Relaxed structures: Pm-3m PrB6(111) on P-3m1 La2O2S(0001)

4 cells of PrB6(111) on 9 of La2O2S(0001), with [01-1] along [11-20]; the film is strained by +3.7% and +3.7% in the plane and −2.3% along its normal. The learned potential PET-MAD placed the film on the substrate, for up to three pairs of terminations. DFT then relaxed up to 6 Å on each side of the interface, with the rest of the substrate held and the rest of the film rigid, and the same atoms of each slab alone.

The interface (120 B, 54 La, 54 O, 20 Pr and 27 S atoms), relaxed in r2SCAN+rVV10:
275
Lattice="12.1272 0 0 -6.0636 10.5025 0 0 0 44.8" pbc="T T F"
O -0.005 2.33 6.893
O 4.037 2.33 6.893
O 8.079 2.33 6.893
O -2.026 5.831 6.893
O 2.016 5.831 6.893
O 6.058 5.831 6.893
O -4.048 9.332 6.893
O -0.005 9.332 6.893
O 4.037 9.332 6.893
La 2.015 1.164 7.461
La 6.058 1.164 7.461
La 10.1 1.164 7.461
La -0.006 4.665 7.461
La 4.036 4.665 7.461
La 8.079 4.665 7.461
La -2.027 8.166 7.461
La 2.015 8.166 7.461
La 6.058 8.166 7.461
S 4.037 0 9.429
S 8.08 0 9.429
S 12.122 0 9.429
S 2.016 3.501 9.429
S 6.059 3.501 9.429
S 10.101 3.501 9.429
S -0.005 7.002 9.429
S 4.037 7.002 9.429
S 8.08 7.002 9.429
La -0.007 2.331 11.386
La 4.036 2.331 11.386
La 8.078 2.331 11.386
La -2.028 5.832 11.386
La 2.014 5.832 11.386
La 6.057 5.832 11.386
La -4.049 9.332 11.386
La -0.007 9.332 11.386
La 4.035 9.332 11.386
O 2.021 1.167 12.018
O 6.064 1.167 12.018
O 10.106 1.167 12.018
O 0 4.668 12.018
O 4.042 4.668 12.018
O 8.085 4.668 12.018
O -2.021 8.169 12.018
O 2.021 8.169 12.018
O 6.064 8.169 12.018
O 0 2.334 13.799
O 4.042 2.334 13.799
O 8.085 2.334 13.799
O -2.021 5.835 13.799
O 2.021 5.835 13.799
O 6.064 5.835 13.799
O -4.042 9.336 13.799
O 0 9.336 13.799
O 4.042 9.336 13.799
La 2.021 1.167 14.433
La 6.064 1.167 14.433
La 10.106 1.167 14.433
La 0 4.668 14.433
La 4.042 4.668 14.433
La 8.085 4.668 14.433
La -2.021 8.169 14.433
La 2.021 8.169 14.433
La 6.064 8.169 14.433
S 0 0 16.374
S 4.042 0 16.374
S 8.085 0 16.374
S -2.021 3.501 16.374
S 2.021 3.501 16.374
S 6.064 3.501 16.374
S -4.042 7.002 16.374
S 0 7.002 16.374
S 4.042 7.002 16.374
La 0 2.334 18.315
La 4.042 2.334 18.315
La 8.085 2.334 18.315
La -2.021 5.835 18.315
La 2.021 5.835 18.315
La 6.064 5.835 18.315
La -4.042 9.336 18.315
La 0 9.336 18.315
La 4.042 9.336 18.315
O 2.021 1.167 18.95
O 6.064 1.167 18.95
O 10.106 1.167 18.95
O 0 4.668 18.95
O 4.042 4.668 18.95
O 8.085 4.668 18.95
O -2.021 8.169 18.95
O 2.021 8.169 18.95
O 6.064 8.169 18.95
O 0 2.334 20.73
O 4.042 2.334 20.73
O 8.085 2.334 20.73
O -2.021 5.835 20.73
O 2.021 5.835 20.73
O 6.064 5.835 20.73
O -4.042 9.336 20.73
O 0 9.336 20.73
O 4.042 9.336 20.73
La 2.021 1.18 21.35
La 6.052 8.161 21.35
La 6.08 1.176 21.368
La 10.089 1.176 21.368
La 8.085 4.649 21.369
La -0.005 4.665 21.376
La 4.047 4.665 21.376
La -2.01 8.161 21.35
La 2.021 8.174 21.376
S 4.1 0.032 23.209
S 12.071 0.03 23.209
S 8.084 6.935 23.211
S 8.085 0.013 23.33
S 6.074 3.494 23.33
S 10.092 3.493 23.33
S 2.02 3.591 23.383
S 0.077 6.955 23.384
S 3.966 6.956 23.384
La -4.04 9.336 24.933
La 0.054 2.249 25.261
La 3.985 2.253 25.261
La 8.083 2.331 25.313
La 2.022 5.835 25.349
La -2.066 5.92 25.266
La 6.105 5.923 25.265
La -0.099 9.328 25.264
La 4.143 9.327 25.263
O 2.022 1.092 25.505
O -2.086 8.203 25.509
O 6.134 8.206 25.513
O 6.107 1.194 25.881
O 10.057 1.19 25.883
O 8.08 4.609 25.884
O -0.23 4.532 26.01
O 4.264 4.538 26.015
O 2.022 8.424 26.008
B 5.926 1.086 27.399
B 10.235 1.085 27.4
B 8.082 4.817 27.401
B -0.184 1.03 27.94
B 4.215 1.032 27.942
B -3.246 6.327 27.941
B 7.268 6.323 27.945
B -1.04 10.137 27.939
B 5.072 10.134 27.942
B 2.009 4.891 28.179
B 1.199 6.298 28.17
B 2.822 6.303 28.178
Pr -0.793 4.192 28.336
Pr 4.846 4.194 28.336
Pr 2.025 9.077 28.335
B 7.176 1.806 28.435
B 8.981 1.808 28.432
B 8.083 3.373 28.437
Pr -4.072 9.322 28.474
B 1.107 1.783 28.69
B 2.92 1.788 28.68
B 2.019 3.31 28.681
B -1.943 7.065 28.684
B -0.173 7.091 28.668
B 4.195 7.086 28.681
B 5.963 7.063 28.681
B -1.031 8.64 28.684
B 5.063 8.639 28.691
B 8.08 1.279 29.918
B 8.989 2.848 29.92
B 7.176 2.851 29.917
B 2.017 1.282 30.146
B 1.123 2.822 30.138
B 2.915 2.815 30.141
B -1.037 6.555 30.133
B 5.069 6.555 30.141
B -1.919 8.102 30.14
B -0.138 8.104 30.134
B 4.172 8.107 30.139
B 5.952 8.096 30.149
Pr 5.015 0.566 30.609
Pr 11.153 0.556 30.603
Pr 8.076 5.857 30.611
Pr 2.044 5.815 30.789
B -1.928 3.542 30.972
B 4.165 3.547 31.029
B 5.967 3.549 30.969
B -0.124 3.557 31.026
B -1.019 5.109 31.027
B 5.06 5.106 31.029
B 1.123 8.811 31.029
B 2.913 8.821 31.027
B 2.018 10.386 30.971
B -4.942 8.803 31.055
B -3.145 8.809 31.054
B -4.045 10.364 31.054
B -1.031 3.025 32.446
B 5.086 3.023 32.445
B -1.934 4.569 32.442
B 5.975 4.58 32.444
B 1.127 9.87 32.442
B 2.914 9.877 32.445
B -0.131 4.589 32.466
B 4.175 4.576 32.468
B -4.037 8.289 32.488
B 2.025 8.307 32.467
B -4.936 9.836 32.489
B -3.147 9.847 32.487
Pr 2.026 2.319 32.886
Pr 8.09 2.319 32.886
Pr -1.006 7.57 32.886
Pr 5.058 7.57 32.886
B 5.947 0.048 33.38
B 12.01 0.048 33.38
B 4.157 0.064 33.379
B 10.221 0.064 33.379
B 5.068 1.603 33.38
B 11.131 1.603 33.38
B 1.126 5.316 33.379
B 2.915 5.299 33.38
B 7.189 5.316 33.379
B 8.979 5.299 33.38
B 2.036 6.854 33.38
B 8.1 6.854 33.38
B -0.105 1.087 34.815
B 4.157 1.095 34.813
B 5.959 1.087 34.815
B 10.22 1.095 34.813
B 2.018 4.783 34.813
B 8.082 4.783 34.813
B -3.136 6.339 34.815
B 1.125 6.346 34.813
B 2.927 6.339 34.815
B 7.189 6.346 34.813
B -1.014 10.034 34.813
B 5.05 10.034 34.813
Pr -0.996 4.065 35.17
Pr 5.067 4.065 35.17
Pr -4.028 9.316 35.17
Pr 2.035 9.316 35.17
B 1.142 1.81 35.755
B 2.91 1.817 35.753
B 7.206 1.81 35.755
B 8.973 1.817 35.753
B 2.021 3.343 35.753
B 8.085 3.343 35.753
B -1.89 7.061 35.755
B -0.122 7.068 35.753
B 4.174 7.061 35.755
B 5.942 7.068 35.753
B -1.011 8.594 35.753
B 5.053 8.594 35.753
B 2.026 1.306 37.23
B 8.09 1.306 37.23
B 1.144 2.832 37.234
B 2.908 2.836 37.23
B 7.207 2.832 37.234
B 8.971 2.836 37.23
B -1.006 6.557 37.23
B 5.058 6.557 37.23
B -1.888 8.083 37.234
B -0.124 8.087 37.23
B 4.175 8.083 37.234
B 5.939 8.087 37.23
Pr 5.054 0.554 37.505
Pr 11.118 0.554 37.505
Pr 2.022 5.805 37.505
Pr 8.086 5.805 37.505
B -1.823 3.603 37.886
B -0.189 3.605 37.889
B 4.241 3.603 37.886
B 5.874 3.605 37.889
B -1.003 5.02 37.891
B 5.061 5.02 37.891
B -4.854 8.854 37.886
B -3.221 8.856 37.889
B 1.209 8.854 37.886
B 2.842 8.856 37.889
B -4.035 10.271 37.891
B 2.029 10.271 37.891

The strained slab of Pm-3m PrB6(111) alone (120 B and 20 Pr atoms), relaxed in r2SCAN+rVV10:
140
Lattice="12.1272 0 0 -6.0636 10.5025 0 0 0 23.04" pbc="T T F"
B -0.213 1.058 6.593
B 4.213 1.053 6.583
B 5.851 1.058 6.593
B 10.276 1.053 6.583
B 1.999 4.885 6.595
B 8.063 4.885 6.595
B -3.244 6.309 6.593
B 1.181 6.305 6.583
B 2.819 6.309 6.593
B 7.245 6.305 6.583
B -1.032 10.136 6.595
B 5.031 10.136 6.595
Pr -1.005 4.061 7.025
Pr 5.058 4.06 7.025
Pr -4.037 9.312 7.025
Pr 2.027 9.312 7.025
B 1.115 1.813 7.268
B 2.887 1.818 7.255
B 7.179 1.813 7.268
B 8.951 1.818 7.255
B 2.008 3.357 7.269
B 8.072 3.357 7.269
B -1.916 7.064 7.268
B -0.145 7.069 7.255
B 4.147 7.064 7.268
B 5.919 7.069 7.255
B -1.023 8.608 7.269
B 5.04 8.608 7.269
B 2.009 1.291 8.72
B 8.073 1.291 8.72
B 1.115 2.844 8.722
B 2.907 2.84 8.721
B 7.179 2.844 8.722
B 8.97 2.84 8.721
B -1.023 6.542 8.72
B 5.041 6.542 8.72
B -1.917 8.095 8.723
B -0.125 8.091 8.72
B 4.147 8.095 8.723
B 5.938 8.091 8.72
Pr 5.037 0.579 9.304
Pr 11.1 0.579 9.304
Pr 2.005 5.83 9.304
Pr 8.069 5.83 9.304
B -1.918 3.546 9.644
B 4.146 3.546 9.644
B -0.119 3.557 9.643
B 5.945 3.557 9.643
B -1.017 5.116 9.643
B 5.047 5.116 9.643
B -4.95 8.797 9.644
B -3.151 8.808 9.643
B 1.114 8.797 9.644
B 2.913 8.808 9.643
B -4.048 10.367 9.643
B 2.015 10.367 9.643
B -1.015 3.035 11.085
B 5.049 3.035 11.085
B -1.915 4.587 11.081
B -0.122 4.599 11.084
B 4.149 4.587 11.081
B 5.942 4.599 11.084
B -4.047 8.286 11.085
B 2.017 8.286 11.085
B -4.947 9.838 11.081
B -3.153 9.85 11.084
B 1.117 9.838 11.081
B 2.91 9.85 11.084
Pr 2.019 2.318 11.504
Pr 8.083 2.318 11.504
Pr -1.013 7.569 11.504
Pr 5.051 7.569 11.504
B 5.94 0.047 11.998
B 12.003 0.047 11.998
B 4.15 0.064 11.998
B 10.214 0.064 11.998
B 5.061 1.603 11.998
B 11.124 1.603 11.998
B 1.119 5.315 11.998
B 2.908 5.298 11.998
B 7.182 5.315 11.998
B 8.972 5.298 11.998
B 2.029 6.854 11.998
B 8.092 6.854 11.998
B -0.112 1.087 13.434
B 4.15 1.094 13.432
B 5.952 1.087 13.434
B 10.213 1.094 13.432
B 2.011 4.782 13.432
B 8.075 4.782 13.432
B -3.144 6.338 13.434
B 1.118 6.345 13.432
B 2.92 6.338 13.434
B 7.182 6.345 13.432
B -1.021 10.034 13.432
B 5.043 10.034 13.432
Pr -1.004 4.064 13.788
Pr 5.06 4.064 13.788
Pr -4.035 9.316 13.788
Pr 2.028 9.316 13.788
B 1.135 1.809 14.374
B 2.903 1.816 14.371
B 7.199 1.809 14.374
B 8.966 1.816 14.371
B 2.014 3.342 14.372
B 8.078 3.342 14.372
B -1.897 7.06 14.374
B -0.129 7.067 14.371
B 4.167 7.06 14.374
B 5.935 7.067 14.371
B -1.018 8.593 14.372
B 5.046 8.593 14.372
B 2.019 1.305 15.849
B 8.082 1.305 15.849
B 2.901 2.835 15.848
B 8.964 2.835 15.848
B -1.013 6.556 15.849
B 5.051 6.556 15.849
B -0.131 8.087 15.848
B 5.932 8.087 15.848
B 1.137 2.831 15.852
B 7.2 2.831 15.852
B -1.895 8.082 15.852
B 4.168 8.082 15.852
Pr 5.047 0.553 16.124
Pr 11.111 0.553 16.124
Pr 2.015 5.805 16.124
Pr 8.079 5.805 16.124
B -1.829 3.602 16.505
B -0.196 3.604 16.507
B 4.234 3.602 16.505
B 5.867 3.604 16.507
B -1.01 5.019 16.509
B 5.054 5.019 16.509
B -4.861 8.854 16.505
B -3.228 8.855 16.507
B 1.202 8.854 16.505
B 2.835 8.855 16.507
B -4.042 10.27 16.509
B 2.022 10.27 16.509
